Relaxed surfaces of ZrTiC (F-43m)

Miller indices refer to the conventional cell with roughly a = 9.0 Å. A slab's termination, or an adsorbate's site, needn't be the most stable one. Unless it was free, the lattice is the bulk crystal's, which may come from another functional.

A (100) slab (8 C, 8 Ti and 8 Zr atoms), relaxed in r2SCAN:
24
Lattice="6.4117 0 0 0 6.4117 0 0 0 21.8689" pbc="T T F"
C 0 1.657 7.535
C 0 4.755 7.535
Zr 1.512 0 7.607
Zr 4.9 0 7.607
Ti 1.435 3.206 7.712
Ti 4.976 3.206 7.712
Ti 0 1.722 9.716
Ti 0 4.689 9.716
Zr 3.206 1.66 9.797
C 1.524 3.206 9.799
C 4.887 3.206 9.799
Zr 3.206 4.751 9.797
C 3.206 1.524 12.07
Zr 1.66 3.206 12.072
Zr 4.751 3.206 12.072
C 3.206 4.887 12.07
Ti 1.722 0 12.153
Ti 4.689 0 12.153
Ti 3.206 1.435 14.157
Ti 3.206 4.976 14.157
C 1.657 0 14.334
C 4.755 0 14.334
Zr 0 1.512 14.262
Zr 0 4.9 14.262

A (100) slab with F added as an adsorbate (8 C, 1 F, 8 Ti and 8 Zr atoms), relaxed in r2SCAN with the first 12 atoms held:
25
Lattice="6.4117 0 0 0 6.4117 0 0 0 21.8689" pbc="T T F"
C 0 1.657 6.285
C 0 4.755 6.285
Zr 1.512 0 6.357
Zr 4.9 0 6.357
Ti 1.435 3.206 6.462
Ti 4.976 3.206 6.462
Ti 0 1.722 8.466
Zr 3.206 1.66 8.547
C 1.524 3.206 8.549
C 4.887 3.206 8.549
Ti 0 4.689 8.466
Zr 3.206 4.751 8.547
C 3.205 1.529 10.812
Zr 1.653 3.206 10.832
Zr 4.758 3.206 10.832
C 3.205 4.883 10.812
Ti 1.725 0 10.881
Ti 4.686 0 10.881
Ti 3.205 1.413 12.869
Ti 3.205 4.999 12.869
C 1.619 0 13.065
C 4.791 0 13.064
Zr 0 1.572 13.199
Zr 0 4.841 13.199
F 0 3.206 14.61

A (100) slab with F added as an adsorbate (8 C, 1 F, 8 Ti and 8 Zr atoms), relaxed in r2SCAN with the first 12 atoms held:
25
Lattice="6.4117 0 0 0 6.4117 0 0 0 21.8689" pbc="T T F"
C 0 1.657 6.285
C 0 4.755 6.285
Zr 1.512 0 6.357
Zr 4.9 0 6.357
Ti 1.435 3.206 6.462
Ti 4.976 3.206 6.462
Ti 0 1.722 8.466
Zr 3.206 1.66 8.547
C 1.524 3.206 8.549
C 4.887 3.206 8.549
Ti 0 4.689 8.466
Zr 3.206 4.751 8.547
C 3.195 1.531 10.825
Zr 1.654 3.206 10.786
Zr 4.765 3.206 10.813
C 3.195 4.88 10.825
Ti 1.706 0 10.915
Ti 4.678 0 10.904
Ti 3.21 1.418 12.917
Ti 3.21 4.994 12.917
Zr 6.397 1.493 12.972
Zr 6.397 4.919 12.972
C 1.676 0 13.11
C 4.744 0 13.115
F 1.798 3.206 13.355
